Relaxed structures: TiMo5Ge2

One point defect at a time was put into TiMo5Ge2: Mo vacancy (next to 2 Ti); Ge-on-Mo antisite (next to 2 Ti); Mo vacancy (next to 4 Ge, 8 Mo and 2 Ti). The perfect cell has 32 atoms. Its lattice was held, and the atoms relaxed.

A neutral Mo vacancy (next to 2 Ti) in TiMo5Ge2 (P-4m2), 32-atom cell, relaxed in r2SCAN:
{"group": "I-4m2", "cell": {"a": 9.915, "c": 9.778}, "sites": [["Ge", "8i", 0, 0.248, 0.1265], ["Ge", "8i", 0, 0.2486, 0.6239], ["Mo", "2a", 0, 0, 0], ["Mo", "4f", 0, 0.5, 0.5006], ["Mo", "16j", 0.1246, 0.2526, 0.3742], ["Mo", "16j", 0.125, 0.25, 0.875], ["Ti", "2c", 0, 0.5, 0.25], ["Ti", "2d", 0, 0.5, 0.75], ["Ti", "4e", 0, 0, 0.2621]]}

A neutral Mo vacancy (next to 2 Ti) in TiMo5Ge2 (P-4m2), 32-atom cell, relaxed in PBEsol:
{"group": "I-4m2", "cell": {"a": 9.858, "c": 9.719}, "sites": [["Ge", "8i", 0, 0.2478, 0.1264], ["Ge", "8i", 0, 0.2482, 0.6237], ["Mo", "2a", 0, 0, 0], ["Mo", "4f", 0, 0.5, 0.5007], ["Mo", "16j", 0.1248, 0.2525, 0.3743], ["Mo", "16j", 0.125, 0.25, 0.8749], ["Ti", "2c", 0, 0.5, 0.25], ["Ti", "2d", 0, 0.5, 0.75], ["Ti", "4e", 0, 0, 0.2625]]}

A neutral Ge-on-Mo antisite (next to 2 Ti) in TiMo5Ge2 (P-4m2), 32-atom cell, relaxed in r2SCAN:
{"group": "I-4m2", "cell": {"a": 9.915, "c": 9.778}, "sites": [["Ge", "2b", 0, 0, 0.5], ["Ge", "8i", 0, 0.2513, 0.1263], ["Ge", "8i", 0, 0.2571, 0.628], ["Mo", "2a", 0, 0, 0], ["Mo", "4f", 0, 0.5, 0.0004], ["Mo", "16j", 0.1249, 0.2479, 0.8744], ["Mo", "16j", 0.1257, 0.2488, 0.3774], ["Ti", "2c", 0, 0.5, 0.25], ["Ti", "2d", 0, 0.5, 0.75], ["Ti", "4e", 0, 0, 0.246]]}

A neutral Ge-on-Mo antisite (next to 2 Ti) in TiMo5Ge2 (P-4m2), 32-atom cell, relaxed in PBEsol:
{"group": "I-4m2", "cell": {"a": 9.858, "c": 9.719}, "sites": [["Ge", "2b", 0, 0, 0.5], ["Ge", "8i", 0, 0.251, 0.1265], ["Ge", "8i", 0, 0.2566, 0.6281], ["Mo", "2a", 0, 0, 0], ["Mo", "4f", 0, 0.5, 0.0005], ["Mo", "16j", 0.1249, 0.2481, 0.8746], ["Mo", "16j", 0.1258, 0.249, 0.3772], ["Ti", "2c", 0, 0.5, 0.25], ["Ti", "2d", 0, 0.5, 0.75], ["Ti", "4e", 0, 0, 0.2463]]}

A neutral Mo vacancy (next to 4 Ge, 8 Mo and 2 Ti) in TiMo5Ge2 (P-4m2), 32-atom cell, relaxed in r2SCAN:
31
Lattice="-4.9576 -4.9576 -4.8892 4.9576 4.9576 -4.8892 4.9576 -4.9576 4.8892" pbc="T T T"
Mo -0.009 -0.034 -7.323
Mo -1.249 -2.432 -6.159
Ge 2.479 0.059 -6.162
Mo 1.251 -2.467 -6.111
Mo 3.707 -2.467 -6.111
Mo 3.71 2.515 -6.113
Ti 0.016 -0.009 -4.88
Ti 4.942 -0.009 -4.88
Ti 4.944 4.935 -4.872
Mo 2.479 -6.199 -3.657
Mo 2.479 -3.717 -3.652
Ge -0.043 -2.508 -3.686
Ge 5 -2.508 -3.686
Mo 2.479 -1.245 -3.655
Mo 2.479 1.247 -3.661
Ge 4.983 2.457 -3.698
Mo -2.479 -6.15 -3.646
Mo 0.009 -4.992 -2.434
Mo 0.011 -0.001 -2.437
Mo 4.947 -0.001 -2.437
Mo 1.249 -7.39 -1.27
Ge 2.479 -4.926 -1.17
Mo 1.247 -2.47 -1.245
Mo 3.711 -2.47 -1.245
Mo 6.206 -2.443 -1.224
Ge 7.436 0.011 -1.226
Ge 2.479 0.041 -1.143
Ti 4.971 -0.023 0.017
Mo 2.479 -6.345 1.2
Mo 2.479 -3.736 1.245
Ge 4.932 -2.5 1.191

A neutral Mo vacancy (next to 4 Ge, 8 Mo and 2 Ti) in TiMo5Ge2 (P-4m2), 32-atom cell, relaxed in PBEsol:
31
Lattice="-4.9288 -4.9288 -4.8594 4.9288 4.9288 -4.8594 4.9288 -4.9288 4.8594" pbc="T T T"
Mo -0.01 -0.031 -7.278
Mo 1.242 -2.452 -6.074
Mo 3.687 -2.452 -6.074
Mo -1.239 -2.422 -6.121
Ge 2.464 0.059 -6.13
Mo 3.689 2.498 -6.077
Ti 0.015 -0.01 -4.851
Ti 4.913 -0.01 -4.851
Ti 4.916 4.908 -4.844
Ge -0.045 -2.495 -3.664
Ge 4.974 -2.495 -3.664
Ge 4.955 2.444 -3.674
Mo 2.464 -6.162 -3.635
Mo -2.464 -6.112 -3.625
Mo 2.464 -3.695 -3.63
Mo 2.464 -1.236 -3.632
Mo 2.464 1.237 -3.639
Mo 0.01 -4.96 -2.419
Mo 0.01 -0.003 -2.422
Mo 4.919 -0.003 -2.422
Mo 1.239 -7.35 -1.262
Ge 2.464 -4.9 -1.161
Mo 1.238 -2.453 -1.237
Mo 3.691 -2.453 -1.237
Mo 6.168 -2.431 -1.217
Ge 7.393 0.011 -1.22
Ge 2.464 0.044 -1.132
Ti 4.942 -0.021 0.016
Mo 2.464 -6.309 1.195
Mo 2.464 -3.716 1.238
Ge 4.903 -2.485 1.185
